Relaxed structures from a DFT study of V on Au's site at the top of the slip by 1/6[11-2] on (111) in Au (Fm-3m)

They can include metastable forms and reference structures, such as a clean host or a free molecule. Learned potentials proposed many of the starting structures, and made any amorphous part.

A guest at one site (Au107V, net moment 3 μB), relaxed in r2SCAN with the slip held:
108
Lattice="8.7494 -5.0515 0 0 10.1029 0 0.802 0.4631 21.5242" pbc="T T T"
Au 5.833 -1.684 1.14
Au 8.767 -1.715 1.14
V 1.458 0.842 1.14
Au 4.34 0.842 1.139
Au 7.291 0.841 1.14
Au 2.899 3.337 1.139
Au 5.833 3.368 1.139
Au 8.767 3.398 1.14
Au 1.458 5.893 1.14
Au 4.374 5.894 1.14
Au 7.326 5.893 1.14
Au 2.898 8.45 1.14
Au 8.768 -3.379 3.487
Au 4.388 -0.85 3.53
Au 7.299 -0.845 3.514
Au 2.898 1.673 3.486
Au 5.827 1.679 3.513
Au 8.749 1.692 3.514
Au 1.458 4.225 3.53
Au 4.367 4.206 3.513
Au 7.278 4.202 3.532
Au 2.917 6.743 3.514
Au 5.84 6.73 3.514
Au 1.458 9.282 3.487
Au 7.292 -2.526 5.898
Au 2.915 0.001 5.893
Au 5.833 0.002 5.903
Au 8.747 0 5.902
Au 1.458 2.524 5.893
Au 4.374 2.526 5.897
Au 7.291 2.523 5.903
Au 2.918 5.051 5.903
Au 5.831 5.053 5.903
Au 8.753 5.054 5.895
Au 1.459 7.578 5.898
Au 4.374 7.575 5.902
Au 5.829 -1.683 8.294
Au 8.748 -1.684 8.289
Au 1.459 0.842 8.287
Au 4.374 0.843 8.288
Au 7.29 0.842 8.296
Au 2.917 3.367 8.288
Au 5.837 3.37 8.295
Au 8.752 3.368 8.288
Au 1.457 5.89 8.294
Au 4.374 5.892 8.296
Au 7.292 5.895 8.288
Au 2.916 8.418 8.289
Au 6.635 -2.904 10.745
Au 2.26 -0.377 10.742
Au 5.175 -0.377 10.748
Au 8.094 -0.38 10.747
Au 0.804 2.145 10.742
Au 3.717 2.146 10.743
Au 6.635 2.148 10.749
Au 2.261 4.67 10.748
Au 5.178 4.672 10.749
Au 8.093 4.672 10.742
Au 0.803 7.198 10.745
Au 3.718 7.199 10.747
Au 5.178 -2.061 13.136
Au 8.096 -2.065 13.136
Au 0.801 0.462 13.137
Au 3.717 0.464 13.142
Au 6.635 0.462 13.137
Au 2.261 2.987 13.142
Au 5.174 2.987 13.137
Au 8.093 2.99 13.137
Au 0.804 5.515 13.136
Au 3.717 5.515 13.137
Au 6.636 5.514 13.137
Au 2.259 8.044 13.136
Au 8.095 -3.748 15.524
Au 3.719 -1.221 15.522
Au 6.637 -1.222 15.517
Au 2.259 1.304 15.523
Au 5.176 1.305 15.525
Au 8.093 1.305 15.517
Au 0.802 3.831 15.522
Au 3.718 3.831 15.525
Au 6.632 3.829 15.517
Au 2.26 6.359 15.517
Au 5.177 6.357 15.517
Au 0.802 8.884 15.524
Au 6.634 -2.906 17.901
Au 2.26 -0.376 17.91
Au 5.176 -0.379 17.905
Au 8.094 -0.377 17.901
Au 0.804 2.146 17.91
Au 3.715 2.145 17.91
Au 6.637 2.146 17.901
Au 2.26 4.672 17.905
Au 5.176 4.675 17.901
Au 8.094 4.673 17.907
Au 0.8 7.199 17.901
Au 3.72 7.198 17.901
Au 5.169 -2.059 20.29
Au 8.079 -2.055 20.273
Au 0.821 0.474 20.318
Au 3.7 0.474 20.317
Au 6.628 0.468 20.29
Au 2.261 2.967 20.317
Au 5.19 2.997 20.272
Au 8.101 2.992 20.291
Au 0.801 5.506 20.29
Au 3.719 5.506 20.29
Au 6.641 5.52 20.291
Au 2.26 8.024 20.273

A guest at one site (Au107V, net moment 3 μB), relaxed in r2SCAN with the slip held:
108
Lattice="8.7494 -5.0515 0 0 10.1029 0 0.802 0.4631 21.5242" pbc="T T T"
Au 5.834 -1.685 1.138
Au 8.75 -1.685 1.143
Au 1.458 0.842 1.147
Au 4.373 0.841 1.144
Au 7.291 0.843 1.139
Au 2.915 3.367 1.144
Au 5.831 3.366 1.138
Au 8.749 3.37 1.144
Au 1.458 5.895 1.138
Au 4.376 5.893 1.139
Au 7.293 5.892 1.144
Au 2.916 8.42 1.143
Au 8.75 -3.37 3.531
Au 4.376 -0.843 3.526
Au 7.295 -0.841 3.52
Au 2.914 1.682 3.531
Au 5.832 1.681 3.52
Au 8.749 1.686 3.521
Au 1.458 4.211 3.526
Au 4.372 4.21 3.52
Au 7.289 4.209 3.528
Au 2.919 6.738 3.52
Au 5.834 6.734 3.521
Au 1.456 9.263 3.531
Au 7.281 -2.518 5.898
Au 2.899 0.011 5.931
Au 5.83 0.001 5.907
Au 8.752 -0.005 5.909
Au 1.458 2.505 5.931
Au 4.386 2.532 5.897
Au 7.294 2.525 5.906
Au 2.916 5.048 5.907
Au 5.834 5.054 5.906
Au 8.765 5.06 5.938
Au 1.46 7.565 5.898
Au 4.371 7.582 5.909
Au 5.832 -1.683 8.294
Au 8.775 -1.728 8.292
V 1.456 0.841 8.297
Au 4.342 0.843 8.292
Au 7.294 0.837 8.291
Au 2.901 3.339 8.292
Au 5.833 3.367 8.293
Au 8.77 3.392 8.29
Au 1.458 5.892 8.294
Au 4.372 5.899 8.291
Au 7.322 5.899 8.29
Au 2.891 8.463 8.292
Au 6.631 -2.903 10.748
Au 2.25 -0.37 10.719
Au 5.184 -0.381 10.749
Au 8.096 -0.381 10.739
Au 0.804 2.133 10.719
Au 3.706 2.14 10.737
Au 6.635 2.148 10.742
Au 2.262 4.68 10.749
Au 5.177 4.672 10.742
Au 8.106 4.68 10.735
Au 0.802 7.195 10.748
Au 3.718 7.202 10.739
Au 5.176 -2.065 13.137
Au 8.091 -2.056 13.14
Au 0.808 0.466 13.129
Au 3.718 0.459 13.133
Au 6.635 0.466 13.135
Au 2.256 2.991 13.133
Au 5.17 2.985 13.123
Au 8.094 2.992 13.132
Au 0.8 5.515 13.137
Au 3.721 5.513 13.135
Au 6.638 5.514 13.132
Au 2.264 8.035 13.14
Au 8.094 -3.747 15.513
Au 3.718 -1.22 15.518
Au 6.63 -1.219 15.523
Au 2.261 1.306 15.513
Au 5.179 1.308 15.517
Au 8.093 1.306 15.518
Au 0.802 3.829 15.518
Au 3.723 3.831 15.517
Au 6.633 3.83 15.511
Au 2.26 6.351 15.523
Au 5.177 6.356 15.518
Au 0.802 8.883 15.513
Au 6.636 -2.905 17.899
Au 2.26 -0.378 17.897
Au 5.175 -0.377 17.902
Au 8.093 -0.379 17.901
Au 0.802 2.147 17.897
Au 3.717 2.146 17.898
Au 6.636 2.148 17.901
Au 2.261 4.67 17.902
Au 5.178 4.673 17.901
Au 8.093 4.673 17.896
Au 0.802 7.199 17.899
Au 3.718 7.198 17.901
Au 5.177 -2.062 20.282
Au 8.095 -2.065 20.282
Au 0.802 0.463 20.283
Au 3.717 0.464 20.286
Au 6.635 0.463 20.283
Au 2.26 2.987 20.286
Au 5.175 2.988 20.282
Au 8.093 2.99 20.282
Au 0.803 5.514 20.282
Au 3.719 5.514 20.283
Au 6.636 5.514 20.282
Au 2.259 8.043 20.282

A guest at one site (Au107V, net moment 3 μB), relaxed in r2SCAN with the slip held:
108
Lattice="8.7494 -5.0515 0 0 10.1029 0 0.802 0.4631 21.5242" pbc="T T T"
Au 5.834 -1.684 1.14
Au 8.749 -1.685 1.14
Au 1.459 0.843 1.146
Au 4.375 0.845 1.15
Au 7.29 0.842 1.144
Au 2.919 3.366 1.15
Au 5.829 3.365 1.149
Au 8.751 3.366 1.14
Au 1.459 5.895 1.14
Au 4.374 5.892 1.144
Au 7.291 5.896 1.14
Au 2.915 8.42 1.14
Au 8.756 -3.363 3.529
Au 4.375 -0.857 3.513
Au 7.283 -0.838 3.528
Au 8.743 1.688 3.528
Au 1.445 4.217 3.513
Au 7.304 4.217 3.51
Au 2.916 6.726 3.528
Au 5.833 6.727 3.528
Au 1.466 9.264 3.529
Au 2.936 1.695 3.56
Au 5.815 1.695 3.557
Au 4.375 4.188 3.557
Au 7.29 -2.523 5.901
Au 2.933 0.03 5.905
Au 5.813 0.032 5.905
Au 8.748 0 5.903
Au 1.492 2.525 5.905
V 4.378 2.527 5.909
Au 7.257 2.526 5.903
Au 2.934 5.019 5.905
Au 5.816 5.022 5.903
Au 8.749 5.051 5.902
Au 1.46 7.575 5.901
Au 4.374 7.576 5.903
Au 5.833 -1.674 8.285
Au 8.757 -1.686 8.284
Au 1.438 0.83 8.305
Au 7.303 0.834 8.305
Au 4.371 0.866 8.26
Au 2.935 3.352 8.26
Au 5.822 3.361 8.259
Au 8.747 3.36 8.281
Au 1.467 5.888 8.285
Au 4.373 5.908 8.305
Au 7.283 5.895 8.281
Au 2.918 8.427 8.284
Au 6.633 -2.905 10.74
Au 2.264 -0.381 10.749
Au 5.178 -0.376 10.741
Au 8.096 -0.382 10.748
Au 3.715 2.145 10.736
Au 0.802 2.151 10.749
Au 6.633 2.151 10.742
Au 2.264 4.672 10.741
Au 5.179 4.669 10.742
Au 8.092 4.672 10.736
Au 0.8 7.197 10.74
Au 3.717 7.202 10.748
Au 5.178 -2.066 13.138
Au 8.091 -2.063 13.139
Au 0.8 0.462 13.132
Au 3.72 0.464 13.133
Au 6.636 0.461 13.135
Au 2.262 2.99 13.133
Au 5.178 2.99 13.131
Au 8.095 2.989 13.134
Au 0.8 5.517 13.138
Au 3.717 5.516 13.135
Au 6.636 5.516 13.134
Au 2.259 8.039 13.139
Au 8.095 -3.747 15.52
Au 3.719 -1.221 15.516
Au 6.633 -1.221 15.522
Au 2.261 1.305 15.513
Au 5.177 1.307 15.514
Au 8.09 1.307 15.521
Au 0.802 3.832 15.516
Au 3.721 3.83 15.514
Au 6.635 3.831 15.514
Au 2.259 6.355 15.522
Au 5.177 6.353 15.521
Au 0.803 8.885 15.52
Au 6.634 -2.905 17.901
Au 2.26 -0.377 17.9
Au 5.176 -0.375 17.899
Au 8.095 -0.378 17.9
Au 0.804 2.146 17.9
Au 3.718 2.146 17.9
Au 6.633 2.148 17.906
Au 2.263 4.67 17.899
Au 5.177 4.671 17.906
Au 8.09 4.671 17.9
Au 0.801 7.198 17.901
Au 3.72 7.199 17.9
Au 5.176 -2.06 20.281
Au 8.094 -2.063 20.28
Au 0.799 0.461 20.281
Au 3.718 0.465 20.287
Au 6.635 0.463 20.285
Au 2.262 2.988 20.287
Au 5.176 2.988 20.287
Au 8.093 2.989 20.288
Au 0.804 5.513 20.281
Au 3.719 5.515 20.285
Au 6.635 5.514 20.288
Au 2.261 8.041 20.28

A guest at one site (Au107V, net moment 3 μB), relaxed in r2SCAN with the slip held:
108
Lattice="8.7494 -5.0515 0 0 10.1029 0 0.802 0.4631 21.5242" pbc="T T T"
Au 5.825 -1.68 1.147
Au 8.736 -1.676 1.131
Au 7.285 0.846 1.147
Au 5.846 3.375 1.129
Au 8.757 3.371 1.148
Au 1.457 5.885 1.147
Au 4.375 5.886 1.147
Au 7.298 5.898 1.148
Au 2.916 8.404 1.131
Au 1.477 0.853 1.175
Au 4.356 0.853 1.175
Au 2.917 3.346 1.175
Au 8.784 -3.368 3.522
Au 4.357 -0.811 3.522
Au 7.291 -0.842 3.521
V 2.917 1.684 3.523
Au 5.798 1.684 3.52
Au 8.75 1.683 3.521
Au 1.476 4.178 3.522
Au 4.358 4.179 3.52
Au 7.291 4.21 3.521
Au 2.916 6.735 3.521
Au 5.832 6.736 3.521
Au 1.475 9.291 3.522
Au 7.297 -2.53 5.895
Au 2.917 0.021 5.869
Au 5.846 -0.008 5.912
Au 8.756 -0.004 5.896
Au 1.477 2.515 5.869
Au 4.358 2.516 5.868
Au 7.285 2.52 5.894
Au 5.825 5.049 5.894
Au 8.736 5.044 5.914
Au 2.916 5.067 5.912
Au 1.457 7.585 5.895
Au 4.375 7.585 5.896
Au 5.831 -1.685 8.293
Au 8.75 -1.686 8.287
Au 1.462 0.844 8.285
Au 4.372 0.844 8.283
Au 7.291 0.843 8.293
Au 2.917 3.365 8.283
Au 5.835 3.369 8.286
Au 8.751 3.365 8.292
Au 1.456 5.893 8.293
Au 4.375 5.893 8.293
Au 7.29 5.896 8.292
Au 2.915 8.42 8.287
Au 6.636 -2.904 10.748
Au 2.26 -0.378 10.742
Au 5.176 -0.379 10.745
Au 8.092 -0.376 10.748
Au 0.802 2.146 10.742
Au 3.72 2.148 10.74
Au 6.636 2.146 10.745
Au 2.26 4.672 10.745
Au 5.177 4.674 10.745
Au 8.09 4.671 10.745
Au 0.803 7.199 10.748
Au 3.72 7.196 10.748
Au 5.175 -2.063 13.139
Au 8.094 -2.061 13.134
Au 0.803 0.463 13.132
Au 3.719 0.465 13.132
Au 6.632 0.464 13.139
Au 2.262 2.988 13.132
Au 5.176 2.989 13.133
Au 8.093 2.99 13.139
Au 0.801 5.514 13.139
Au 3.718 5.511 13.139
Au 6.636 5.514 13.139
Au 2.262 8.04 13.134
Au 8.095 -3.748 15.519
Au 3.717 -1.217 15.518
Au 6.637 -1.22 15.519
Au 2.259 1.304 15.518
Au 5.175 1.306 15.524
Au 8.093 1.304 15.519
Au 0.805 3.828 15.518
Au 3.719 3.829 15.524
Au 6.632 3.829 15.518
Au 2.262 6.357 15.519
Au 5.176 6.356 15.519
Au 0.802 8.884 15.519
Au 6.636 -2.905 17.898
Au 2.26 -0.377 17.905
Au 5.177 -0.379 17.904
Au 8.096 -0.38 17.899
Au 0.803 2.146 17.905
Au 3.717 2.146 17.905
Au 6.635 2.147 17.906
Au 2.26 4.673 17.904
Au 5.176 4.672 17.906
Au 8.09 4.671 17.898
Au 0.802 7.199 17.898
Au 3.719 7.201 17.899
Au 5.178 -2.063 20.282
Au 8.093 -2.064 20.283
Au 0.803 0.463 20.288
Au 3.719 0.466 20.292
Au 6.634 0.463 20.287
Au 2.263 2.988 20.292
Au 5.173 2.987 20.291
Au 8.095 2.987 20.283
Au 0.803 5.516 20.282
Au 3.718 5.513 20.287
Au 6.635 5.517 20.283
Au 2.259 8.041 20.283

A guest at one site (Au107V, net moment 3 μB), relaxed in r2SCAN with the slip held:
108
Lattice="8.7494 -5.0515 0 0 10.1029 0 0.802 0.4631 21.5242" pbc="T T T"
Au 5.84 -1.688 1.132
Au 8.75 -1.668 1.149
Au 1.44 0.831 1.104
Au 4.368 0.837 1.131
Au 7.29 0.85 1.132
Au 2.909 3.365 1.131
Au 8.749 3.389 1.105
Au 1.459 5.902 1.132
Au 4.381 5.889 1.132
Au 7.31 5.882 1.105
Au 2.93 8.412 1.149
Au 5.819 3.36 1.15
Au 8.749 -3.37 3.511
Au 4.375 -0.84 3.521
Au 7.29 -0.842 3.521
Au 2.916 1.684 3.515
Au 5.833 1.681 3.52
Au 8.75 1.685 3.516
Au 1.46 4.209 3.521
Au 4.373 4.211 3.52
Au 7.294 4.211 3.512
Au 2.916 6.734 3.521
Au 5.834 6.735 3.516
Au 1.456 9.262 3.511
Au 7.291 -2.526 5.9
Au 2.915 0.001 5.898
Au 5.833 0 5.905
Au 8.749 -0.003 5.904
Au 1.459 2.524 5.898
Au 4.377 2.527 5.905
Au 7.291 2.526 5.897
Au 2.916 5.051 5.905
Au 5.833 5.052 5.897
Au 8.751 5.052 5.898
Au 1.458 7.577 5.9
Au 4.372 7.578 5.904
Au 5.831 -1.686 8.293
Au 8.75 -1.688 8.294
Au 1.46 0.843 8.292
Au 4.374 0.843 8.293
Au 7.292 0.841 8.293
Au 2.918 3.367 8.293
Au 5.836 3.369 8.292
Au 8.749 3.37 8.288
Au 1.456 5.892 8.293
Au 4.374 5.895 8.293
Au 7.293 5.892 8.288
Au 2.913 8.421 8.294
Au 6.638 -2.907 10.746
Au 5.177 -0.38 10.747
Au 8.096 -0.378 10.747
Au 3.715 2.145 10.748
Au 6.634 2.148 10.747
Au 2.259 4.673 10.747
Au 5.177 4.671 10.747
Au 8.091 4.671 10.748
Au 0.802 7.202 10.746
Au 3.721 7.2 10.747
Au 2.259 -0.377 10.752
Au 0.803 2.145 10.752
Au 5.179 -2.064 13.136
Au 8.094 -2.063 13.14
Au 0.801 0.462 13.142
Au 3.718 0.463 13.142
Au 6.636 0.463 13.135
Au 2.26 2.989 13.142
Au 5.174 2.987 13.135
Au 8.093 2.99 13.142
Au 0.802 5.517 13.136
Au 3.719 5.515 13.135
Au 6.636 5.513 13.142
Au 2.26 8.041 13.14
Au 8.095 -3.748 15.529
Au 3.717 -1.22 15.524
Au 6.636 -1.219 15.519
Au 2.257 1.303 15.528
Au 5.179 1.303 15.52
Au 8.091 1.305 15.519
Au 0.802 3.83 15.524
Au 3.718 3.833 15.52
Au 6.635 3.831 15.525
Au 2.262 6.356 15.519
Au 5.176 6.355 15.519
Au 0.802 8.885 15.529
Au 6.621 -2.897 17.891
Au 2.242 -0.368 17.935
Au 5.17 -0.374 17.908
Au 8.093 -0.387 17.908
Au 0.802 2.125 17.935
Au 6.643 2.15 17.909
Au 3.732 2.155 17.89
Au 2.261 4.665 17.908
Au 5.183 4.678 17.909
Au 8.112 4.683 17.936
Au 0.802 7.183 17.891
Au 3.711 7.202 17.908
Au 5.177 -2.063 20.282
Au 8.112 -2.094 20.282
V 0.802 0.463 20.282
Au 3.684 0.464 20.281
Au 6.635 0.462 20.282
Au 2.243 2.958 20.281
Au 5.177 2.989 20.282
Au 8.11 3.019 20.283
Au 0.802 5.515 20.282
Au 3.718 5.515 20.282
Au 6.67 5.514 20.283
Au 2.242 8.072 20.282
